Relaxed structures: P63/mmc MoS2(0001) on Pnma NdBO3(011)

6 cells of MoS2(0001) on 1 of NdBO3(011), with [1-100] along [100]; the film is strained by +3.6% and −0.1% in the plane and −0.4% along its normal. The learned potential PET-MAD placed the film on the substrate, for up to three pairs of terminations. DFT then relaxed up to 6 Å on each side of the interface, with the rest of the substrate held and the rest of the film rigid, and the same atoms of each slab alone.

The strained slab of P63/mmc MoS2(0001) alone (24 Mo and 48 S atoms), relaxed in r2SCAN+rVV10:
72
Lattice="5.6952 0 0 0 9.5193 0 0 0 34.56" pbc="T T F"
S 2.768 1.311 6.507
S 5.616 2.898 6.507
S 2.768 4.484 6.507
S 5.615 6.071 6.507
S 2.768 7.657 6.507
S 5.616 9.244 6.507
Mo 4.657 1.311 8.043
Mo 1.81 2.897 8.043
Mo 4.657 4.484 8.043
Mo 1.81 6.071 8.043
Mo 4.657 7.657 8.043
Mo 1.81 9.244 8.043
S 2.769 1.311 9.58
S 5.616 2.897 9.58
S 2.769 4.484 9.581
S 5.616 6.07 9.581
S 2.769 7.657 9.58
S 5.616 9.243 9.58
S 4.656 1.311 12.649
S 1.809 2.898 12.649
S 4.656 4.484 12.649
S 1.809 6.071 12.649
S 4.656 7.658 12.649
S 1.809 9.244 12.649
Mo 2.765 1.312 14.191
Mo 5.613 2.898 14.191
Mo 2.765 4.485 14.191
Mo 5.613 6.071 14.191
Mo 2.765 7.658 14.191
Mo 5.613 9.244 14.191
S 4.655 1.311 15.734
S 1.808 2.898 15.734
S 4.655 4.484 15.734
S 1.808 6.071 15.734
S 4.655 7.657 15.734
S 1.808 9.244 15.734
S 2.766 1.318 18.826
S 5.614 2.904 18.826
S 2.766 4.491 18.826
S 5.614 6.077 18.826
S 2.766 7.664 18.826
S 5.614 9.251 18.826
Mo 4.657 1.317 20.367
Mo 1.81 2.903 20.367
Mo 4.657 4.49 20.367
Mo 1.81 6.077 20.367
Mo 4.657 7.663 20.367
Mo 1.81 9.25 20.367
S 2.767 1.316 21.909
S 5.614 2.903 21.909
S 2.767 4.489 21.909
S 5.614 6.076 21.909
S 2.767 7.662 21.909
S 5.614 9.249 21.909
S 4.657 1.317 24.959
S 1.81 2.904 24.959
S 4.657 4.49 24.959
S 1.81 6.077 24.959
S 4.657 7.663 24.959
S 1.81 9.25 24.959
Mo 2.767 1.316 26.501
Mo 5.615 2.903 26.501
Mo 2.767 4.489 26.501
Mo 5.615 6.076 26.501
Mo 2.767 7.662 26.501
Mo 5.615 9.249 26.501
S 4.657 1.316 28.041
S 1.81 2.903 28.041
S 4.657 4.489 28.041
S 1.81 6.076 28.041
S 4.657 7.662 28.041
S 1.81 9.249 28.041
